Relaxed point defects in WBe3N4 (P63mc)

Each is one defect in a periodic cell, named by the atoms that it adds and removes. Nearby atoms may have rearranged, and its site needn't be the most stable one. Unless it was free, the lattice is the bulk crystal's, which may come from another functional.

One interstitial H atom (Be36HN48W12, charge +1), loosely relaxed in r2SCAN+rVV10:
97
Lattice="0 10.2611 0 8.8864 5.1306 0 -2.9621 5.1306 -9.3373" pbc="T T T"
Be -1.572 5.936 -9.329
W 2.943 8.536 -9.322
Be -0.012 8.631 -9.334
Be -1.418 11.072 -9.298
Be 1.408 11.08 -9.293
Be 4.486 11.074 -9.295
Be 2.955 13.742 -9.299
W 5.909 13.676 -9.333
Be 4.364 16.195 -9.303
Be 5.906 18.893 -9.295
H 1.877 16.127 -8.386
N -1.542 5.96 -7.575
N -0.016 8.594 -7.582
N -1.423 11.072 -7.56
N 4.371 16.207 -7.558
N 5.917 18.888 -7.555
N 2.953 8.526 -7.461
N 1.418 11.069 -7.543
N 4.485 11.076 -7.541
N 0.001 13.682 -7.478
N 2.95 13.727 -7.544
N 5.913 13.67 -7.473
N 1.613 16.163 -7.405
Be -1.56 4.312 -6.972
W -0.013 6.839 -6.993
Be -1.43 9.447 -6.976
Be 1.398 9.436 -6.967
Be 4.511 9.444 -6.957
Be -0.011 11.886 -6.97
Be 5.905 11.891 -6.966
W 2.953 11.958 -6.953
Be 4.361 14.575 -6.971
W 5.918 17.1 -7.009
Be 1.543 14.519 -6.915
Be 3.009 17.037 -6.887
N -1.555 4.313 -5.232
N 2.962 6.768 -5.183
N -0.034 6.853 -5.162
N -1.431 9.442 -5.234
N 1.392 9.431 -5.23
N 4.495 9.449 -5.204
N -0.025 11.899 -5.231
N 5.905 11.889 -5.213
N 1.526 14.567 -5.198
N 4.369 14.579 -5.228
N 5.914 17.099 -5.154
N 2.963 11.96 -5.079
W -0.021 3.414 -4.657
W 2.945 8.555 -4.665
W 5.911 13.682 -4.681
Be 1.568 5.927 -4.609
Be 4.378 5.946 -4.623
Be -0.021 8.639 -4.629
Be 5.919 8.619 -4.645
Be -1.432 11.073 -4.64
Be 1.351 11.052 -4.643
Be 4.52 11.062 -4.619
Be 7.317 11.062 -4.637
Be 2.953 13.794 -4.633
N 4.368 5.948 -2.882
N 1.526 5.958 -2.885
N -0.024 8.615 -2.889
N 5.92 8.607 -2.906
N 1.346 11.06 -2.91
N 7.34 11.073 -2.901
N 2.936 13.802 -2.902
N 7.441 16.195 -2.892
N -0.023 3.411 -2.802
N 2.94 8.548 -2.813
N 4.503 11.067 -2.772
N 5.91 13.68 -2.824
Be 4.486 9.346 -2.359
Be 5.979 11.95 -2.358
W 2.881 12.003 -2.448
Be 1.523 4.333 -2.295
Be 4.36 4.322 -2.3
W -0.016 6.84 -2.316
Be 2.949 6.753 -2.291
W 5.911 6.832 -2.324
Be 1.377 9.442 -2.3
Be 7.316 9.441 -2.299
Be -0.045 11.882 -2.297
Be 7.455 14.574 -2.297
Be 4.51 11.054 -0.886
N -0.021 1.632 -0.553
N 1.529 4.309 -0.557
N 4.375 4.306 -0.551
N 1.405 9.438 -0.558
N 4.505 9.41 -0.603
N 7.327 9.436 -0.55
N 5.927 11.896 -0.594
N 2.944 11.966 -0.596
N -0.014 6.84 -0.462
N 2.951 6.772 -0.545
N 5.915 6.835 -0.467
N 7.44 14.568 -0.544
W 2.954 8.557 0.001

One interstitial H atom (Be36HN48W12, charge -1), loosely relaxed in r2SCAN+rVV10:
97
Lattice="0 10.2611 0 8.8864 5.1306 0 -2.9621 5.1306 -9.3373" pbc="T T T"
Be 4.575 11.013 -9.304
Be 1.392 11.065 -9.315
W -0.001 13.654 -9.336
Be 2.939 13.853 -9.305
Be -1.499 16.175 -9.296
Be 1.537 16.217 -9.322
Be 4.374 16.268 -9.296
Be 5.927 18.878 -9.324
N 5.86 13.642 -7.657
N -1.526 5.93 -7.555
N -0.026 8.618 -7.596
N -1.435 11.059 -7.595
N 1.396 11.065 -7.569
N 4.502 11.056 -7.576
N 2.943 13.766 -7.578
N 1.543 16.211 -7.574
N 4.375 16.234 -7.557
N 5.925 18.886 -7.578
N 2.948 8.544 -7.479
N -0.009 13.664 -7.478
Be -1.491 9.402 -7.082
Be 5.913 11.929 -7.052
W 2.954 11.969 -7.06
Be 4.403 14.554 -7.053
Be -1.556 4.31 -6.967
W -0.001 6.843 -7.016
Be 1.378 9.444 -6.987
Be 4.514 9.443 -6.982
Be -0.018 11.863 -6.976
Be 1.548 14.58 -6.978
Be 2.958 17.019 -6.974
W 5.928 17.103 -7.019
N -1.443 9.429 -5.285
N 5.917 11.91 -5.274
N 4.394 14.582 -5.268
N -1.547 4.317 -5.228
N 0.004 6.846 -5.159
N 2.971 6.765 -5.234
N 1.406 9.435 -5.248
N 4.505 9.446 -5.244
N -0.004 11.884 -5.238
N 2.965 11.974 -5.203
N 1.551 14.583 -5.249
N 5.94 17.11 -5.165
Be -0.013 8.63 -4.668
W 2.959 8.55 -4.694
Be -1.415 11.065 -4.657
Be 1.405 11.068 -4.663
Be 4.509 11.084 -4.678
Be 7.323 11.077 -4.66
W 0.007 13.678 -4.687
W 5.917 13.679 -4.685
Be 2.971 13.772 -4.676
Be 1.561 5.943 -4.649
Be 4.401 5.955 -4.639
Be 5.925 8.636 -4.641
N 0.078 3.453 -2.853
N 1.558 5.965 -2.915
N 4.431 5.974 -2.889
N 0 8.62 -2.919
N 5.895 8.645 -2.911
N 1.437 11.06 -2.925
N 4.501 11.091 -2.921
N 7.329 11.102 -2.921
N 2.989 13.759 -2.931
N 7.473 16.171 -2.917
N 2.964 8.548 -2.841
N 5.926 13.68 -2.826
W -0.001 6.84 -2.359
W 2.961 11.979 -2.356
Be 1.589 4.336 -2.327
Be 4.387 4.338 -2.321
Be 2.989 6.756 -2.32
W 5.986 6.874 -2.284
Be 1.418 9.434 -2.324
Be 4.494 9.456 -2.321
Be 7.245 9.489 -2.265
Be -0.007 11.795 -2.269
Be 5.915 11.911 -2.319
Be 7.467 14.557 -2.317
H 7.603 7.812 -1.455
N 1.503 4.29 -0.621
N 4.355 4.312 -0.576
N 2.948 6.748 -0.578
N 1.433 9.401 -0.577
N 4.47 9.46 -0.578
N 5.893 11.932 -0.573
N 7.463 14.539 -0.577
N 0.094 1.473 -0.537
N -0.003 6.861 -0.504
N 7.251 9.609 -0.537
N 2.976 11.962 -0.501
N 5.89 6.821 -0.427
W 8.778 8.486 -0.24
W 5.901 3.433 0
Be 2.913 3.502 -0.002
Be 1.528 5.903 -0.003

One interstitial H atom (Be36HN48W12, atomic moments summing to 0.8 μB), loosely relaxed in r2SCAN+rVV10:
97
Lattice="0 10.2611 0 8.8864 5.1306 0 -2.9621 5.1306 -9.3373" pbc="T T T"
W 2.936 8.54 -9.325
Be -1.415 11.073 -9.299
Be 1.409 11.081 -9.289
Be 4.488 11.074 -9.286
Be 2.955 13.748 -9.291
Be 4.362 16.196 -9.302
Be 5.907 18.899 -9.292
H 1.893 16.073 -8.394
N -1.553 5.942 -7.576
N -0.01 8.615 -7.582
N -1.424 11.073 -7.56
N 4.372 16.204 -7.556
N 5.913 18.886 -7.552
N 2.955 8.524 -7.458
N 1.418 11.069 -7.537
N 4.484 11.071 -7.532
N 0 13.675 -7.479
N 2.953 13.728 -7.535
N 5.916 13.667 -7.477
N 1.618 16.148 -7.412
Be -1.563 4.309 -6.97
W -0.017 6.838 -7.044
Be -1.425 9.444 -6.979
Be 1.399 9.437 -6.966
Be -0.013 11.883 -6.968
Be 5.908 11.878 -6.963
Be 4.36 14.574 -6.969
W 5.918 17.098 -7.018
Be 4.506 9.442 -6.949
W 2.95 11.958 -6.949
Be 1.538 14.514 -6.911
Be 3.001 17.027 -6.888
N -1.555 4.316 -5.227
N 2.961 6.759 -5.181
N -0.026 6.854 -5.174
N -1.427 9.444 -5.234
N 1.392 9.435 -5.227
N 4.498 9.453 -5.194
N -0.027 11.896 -5.229
N 5.906 11.886 -5.209
N 1.522 14.572 -5.192
N 4.368 14.582 -5.226
N 5.914 17.102 -5.156
N 2.958 11.967 -5.059
W -0.024 3.417 -4.664
W 2.94 8.552 -4.679
W 5.914 13.685 -4.697
Be 1.549 5.94 -4.618
Be 4.377 5.947 -4.623
Be -0.018 8.629 -4.636
Be 5.92 8.626 -4.639
Be -1.431 11.072 -4.639
Be 1.35 11.053 -4.636
Be 4.528 11.062 -4.597
Be 7.331 11.073 -4.644
Be 2.951 13.808 -4.623
N 1.526 5.959 -2.884
N 4.371 5.952 -2.88
N -0.027 8.615 -2.889
N 5.922 8.607 -2.898
N 1.332 11.044 -2.904
N 7.345 11.07 -2.898
N 2.942 13.828 -2.894
N 7.438 16.194 -2.89
N -0.022 3.408 -2.802
N 2.942 8.546 -2.814
N 4.519 11.058 -2.767
N 5.914 13.679 -2.828
W 2.877 12.01 -2.488
Be 4.486 9.351 -2.351
Be 5.978 11.942 -2.356
Be 1.523 4.334 -2.295
Be 4.365 4.326 -2.298
W -0.013 6.839 -2.327
Be 2.948 6.753 -2.292
W 5.912 6.832 -2.328
Be 1.377 9.437 -2.299
Be 7.317 9.441 -2.297
Be -0.043 11.875 -2.293
Be 7.452 14.571 -2.297
Be 4.493 11.071 -0.888
N 1.527 4.314 -0.554
N 1.401 9.442 -0.554
N 4.508 9.422 -0.589
N 5.927 11.896 -0.59
N 2.934 11.976 -0.61
N -0.026 1.631 -0.549
N 4.374 4.311 -0.548
N -0.014 6.843 -0.465
N 2.954 6.768 -0.543
N 5.915 6.838 -0.468
N 7.326 9.437 -0.547
N 7.441 14.569 -0.539
Be 1.405 0.82 -0.001
Be 2.949 3.491 -0.003
W 8.873 8.545 -0.002
W 2.95 8.56 -0.01

One interstitial H atom (Be36HN48W12, charge +1), loosely relaxed in HSE06:
97
Lattice="0 10.2611 0 8.8864 5.1306 0 -2.9621 5.1306 -9.3373" pbc="T T T"
Be -1.571 5.935 -9.328
W 2.943 8.537 -9.319
Be -0.012 8.63 -9.333
Be -1.419 11.071 -9.299
Be 1.407 11.08 -9.294
Be 4.486 11.075 -9.296
W -0.008 13.688 -9.333
Be 2.955 13.74 -9.301
W 5.909 13.676 -9.33
Be 4.364 16.196 -9.303
Be 5.906 18.892 -9.294
H 1.855 16.118 -8.385
N -1.535 5.962 -7.572
N -0.016 8.589 -7.579
N -1.43 11.075 -7.558
N 4.376 16.21 -7.556
N 5.918 18.884 -7.553
N 2.953 8.525 -7.468
N 1.422 11.072 -7.541
N 4.482 11.079 -7.54
N 0.005 13.682 -7.485
N 2.949 13.72 -7.543
N 5.914 13.67 -7.481
N 1.604 16.165 -7.402
Be -1.558 4.312 -6.971
W -0.016 6.84 -6.984
Be -1.43 9.447 -6.976
Be 1.399 9.436 -6.967
Be 4.509 9.443 -6.959
Be -0.013 11.887 -6.971
Be 5.906 11.893 -6.968
W 2.952 11.957 -6.953
Be 4.359 14.574 -6.972
W 5.917 17.1 -7.006
Be 1.543 14.519 -6.912
Be 3.005 17.035 -6.89
N -1.549 4.31 -5.229
N 2.963 6.773 -5.182
N -0.038 6.856 -5.161
N -1.436 9.44 -5.232
N 1.398 9.427 -5.227
N 4.491 9.446 -5.203
N -0.024 11.903 -5.23
N 5.906 11.896 -5.212
N 1.52 14.562 -5.194
N 4.374 14.576 -5.226
N 5.914 17.099 -5.16
N 2.964 11.959 -5.088
W -0.022 3.412 -4.652
W 2.947 8.554 -4.662
W 5.911 13.683 -4.679
Be 1.57 5.925 -4.61
Be 4.378 5.945 -4.623
Be -0.021 8.641 -4.627
Be 5.92 8.617 -4.644
Be -1.433 11.074 -4.641
Be 1.354 11.052 -4.644
Be 4.518 11.064 -4.627
Be 7.314 11.061 -4.635
Be 2.953 13.791 -4.634
N 1.521 5.961 -2.884
N 4.373 5.951 -2.88
N -0.023 8.61 -2.885
N 5.919 8.601 -2.904
N 1.352 11.062 -2.908
N 7.346 11.076 -2.897
N 2.938 13.797 -2.9
N 7.437 16.198 -2.891
N -0.024 3.411 -2.807
N 2.942 8.549 -2.819
N 4.499 11.071 -2.776
N 5.912 13.681 -2.832
Be 4.485 9.349 -2.36
W 2.882 12.003 -2.444
Be 5.978 11.953 -2.361
Be 1.522 4.332 -2.296
Be 4.361 4.323 -2.3
W -0.015 6.84 -2.313
Be 2.949 6.755 -2.293
W 5.912 6.831 -2.321
Be 1.378 9.441 -2.299
Be 7.316 9.441 -2.299
Be -0.044 11.884 -2.297
Be 7.455 14.574 -2.296
Be 4.513 11.055 -0.896
N -0.019 1.637 -0.551
N 1.524 4.305 -0.555
N 1.411 9.434 -0.555
N 4.501 9.409 -0.602
N 5.929 11.903 -0.597
N 2.947 11.965 -0.605
N 4.38 4.303 -0.548
N -0.013 6.841 -0.467
N 2.95 6.779 -0.545
N 5.915 6.834 -0.473
N 7.332 9.434 -0.548
N 7.436 14.565 -0.541

One interstitial H atom (Be36HN48W12, atomic moments summing to 0.9 μB), relaxed in HSE06:
97
Lattice="0 10.2611 0 8.8864 5.1306 0 -2.9621 5.1306 -9.3373" pbc="T T T"
Be -1.606 5.914 -9.301
W 2.946 8.542 -9.317
Be -0.007 8.673 -9.304
Be -1.427 11.082 -9.305
Be 1.412 11.086 -9.294
Be 4.484 11.074 -9.297
W -0.011 13.687 -9.328
Be 2.956 13.744 -9.297
W 5.911 13.676 -9.332
Be 4.37 16.201 -9.307
Be 5.904 18.877 -9.301
H 1.849 16.014 -8.374
N -1.586 5.894 -7.573
N 0.022 8.666 -7.577
N -1.428 11.088 -7.563
N 4.382 16.203 -7.56
N 5.904 18.867 -7.557
N 2.965 8.532 -7.467
N 1.429 11.091 -7.544
N 4.471 11.073 -7.545
N 0.004 13.672 -7.482
N 2.956 13.722 -7.541
N 5.923 13.664 -7.486
N 1.621 16.149 -7.394
W -0.054 6.86 -7.087
Be -1.571 4.307 -6.967
Be 1.399 9.448 -6.964
Be 4.503 9.438 -6.959
Be -1.396 9.455 -6.983
Be -0.01 11.894 -6.969
Be 5.913 11.861 -6.972
Be 4.358 14.576 -6.97
W 5.917 17.095 -6.995
W 2.955 11.962 -6.944
Be 1.548 14.54 -6.891
Be 2.984 17.011 -6.893
N -1.549 4.308 -5.221
N -0.01 6.84 -5.151
N 2.959 6.771 -5.18
N -1.432 9.441 -5.239
N 1.402 9.432 -5.219
N 4.495 9.448 -5.2
N -0.02 11.899 -5.226
N 5.905 11.892 -5.215
N 1.521 14.563 -5.179
N 4.376 14.573 -5.226
N 2.966 11.96 -5.079
N 5.913 17.099 -5.148
W -0.022 3.413 -4.655
Be -0.023 8.563 -4.661
W 2.944 8.553 -4.669
Be 7.382 11.105 -4.666
W 5.921 13.679 -4.69
Be 4.364 5.942 -4.624
Be 1.476 5.98 -4.648
Be 5.922 8.627 -4.641
Be -1.424 11.067 -4.642
Be 1.358 11.05 -4.635
Be 4.522 11.065 -4.62
Be 2.952 13.799 -4.622
N 4.373 5.949 -2.881
N 1.529 5.959 -2.874
N -0.02 8.616 -2.888
N 5.916 8.606 -2.9
N 1.358 11.067 -2.897
N 7.342 11.071 -2.898
N 2.943 13.793 -2.89
N 7.44 16.199 -2.892
N -0.023 3.411 -2.804
N 2.945 8.548 -2.819
N 4.495 11.075 -2.762
N 5.917 13.681 -2.839
Be 4.478 9.351 -2.353
W 2.882 12.004 -2.412
Be 5.983 11.954 -2.362
Be 1.524 4.337 -2.297
Be 4.368 4.322 -2.301
W -0.013 6.842 -2.335
Be 2.947 6.758 -2.297
W 5.913 6.832 -2.329
Be 1.381 9.437 -2.305
Be 7.319 9.444 -2.302
Be -0.043 11.888 -2.296
Be 7.458 14.57 -2.306
Be 4.525 11.062 -0.863
N -0.027 1.637 -0.556
N 1.522 4.314 -0.556
N 4.388 4.315 -0.557
N 1.407 9.425 -0.56
N 4.5 9.412 -0.596
N 5.939 11.912 -0.602
N 2.939 11.974 -0.568
N -0.013 6.84 -0.483
N 2.955 6.779 -0.544
N 5.915 6.839 -0.482
N 7.331 9.435 -0.547
N 7.439 14.566 -0.546

One interstitial H atom (Be36HN48W12, charge -1), loosely relaxed in HSE06:
97
Lattice="0 10.2611 0 8.8864 5.1306 0 -2.9621 5.1306 -9.3373" pbc="T T T"
W 2.94 8.564 -9.335
Be 4.579 11.013 -9.309
Be 1.394 11.066 -9.314
Be -2.958 13.746 -9.325
W 0 13.655 -9.331
Be 2.941 13.857 -9.309
Be -1.496 16.174 -9.295
Be 1.537 16.218 -9.323
Be 4.375 16.272 -9.294
N 5.858 13.641 -7.663
N -1.523 5.932 -7.552
N -0.026 8.612 -7.595
N -1.44 11.063 -7.594
N 1.403 11.07 -7.565
N 4.496 11.058 -7.579
N 2.942 13.761 -7.58
N 1.537 16.215 -7.573
N 4.38 16.236 -7.553
N 5.925 18.879 -7.576
N 2.949 8.543 -7.486
N -0.01 13.665 -7.483
Be -1.491 9.402 -7.084
Be 5.91 11.933 -7.055
W 2.955 11.97 -7.057
Be 4.403 14.551 -7.054
Be -1.557 4.31 -6.965
W -0.002 6.843 -7.014
Be 1.38 9.444 -6.988
Be 4.514 9.442 -6.983
Be -0.018 11.865 -6.976
Be 1.548 14.581 -6.979
Be 2.958 17.02 -6.975
W 5.927 17.102 -7.015
N -1.448 9.425 -5.284
N 5.916 11.915 -5.275
N 4.398 14.577 -5.267
N -1.543 4.314 -5.224
N 0.002 6.847 -5.166
N 2.97 6.771 -5.233
N 1.411 9.431 -5.247
N 4.499 9.442 -5.243
N -0.005 11.89 -5.236
N 2.964 11.973 -5.209
N 1.543 14.578 -5.248
N 5.938 17.109 -5.168
Be 1.558 5.942 -4.652
Be -0.013 8.628 -4.67
W 2.959 8.55 -4.691
Be -1.416 11.066 -4.657
Be 1.403 11.067 -4.663
Be 4.508 11.084 -4.681
Be 7.322 11.077 -4.661
W 0.005 13.678 -4.679
W 5.917 13.679 -4.684
Be 2.969 13.771 -4.678
Be 4.4 5.953 -4.64
Be 5.925 8.634 -4.639
N 0.076 3.451 -2.854
N 1.551 5.967 -2.915
N 4.433 5.974 -2.889
N 0.001 8.614 -2.918
N 5.896 8.636 -2.905
N 1.441 11.061 -2.923
N 4.496 11.093 -2.921
N 7.332 11.105 -2.92
N 2.987 13.75 -2.931
N 7.465 16.177 -2.913
N 2.967 8.547 -2.848
N 5.926 13.681 -2.833
W -0.001 6.839 -2.357
W 2.961 11.977 -2.354
Be 1.586 4.333 -2.331
Be 4.386 4.334 -2.322
Be 2.986 6.757 -2.321
W 5.977 6.869 -2.283
Be 1.421 9.432 -2.325
Be 4.495 9.455 -2.322
Be 7.237 9.494 -2.261
Be -0.007 11.788 -2.267
Be 5.914 11.916 -2.321
Be 7.466 14.558 -2.319
H 7.623 7.824 -1.43
N 1.504 4.291 -0.623
N 4.363 4.31 -0.575
N 2.951 6.756 -0.577
N 1.439 9.398 -0.576
N 4.465 9.457 -0.576
N 5.893 11.939 -0.572
N 7.459 14.536 -0.576
N 0.099 1.478 -0.537
N -0.001 6.863 -0.511
N 7.258 9.611 -0.536
N 2.979 11.963 -0.508
N 5.89 6.821 -0.437
W 8.781 8.488 -0.238
Be 2.917 3.502 -0.003
Be 1.53 5.906 -0.005
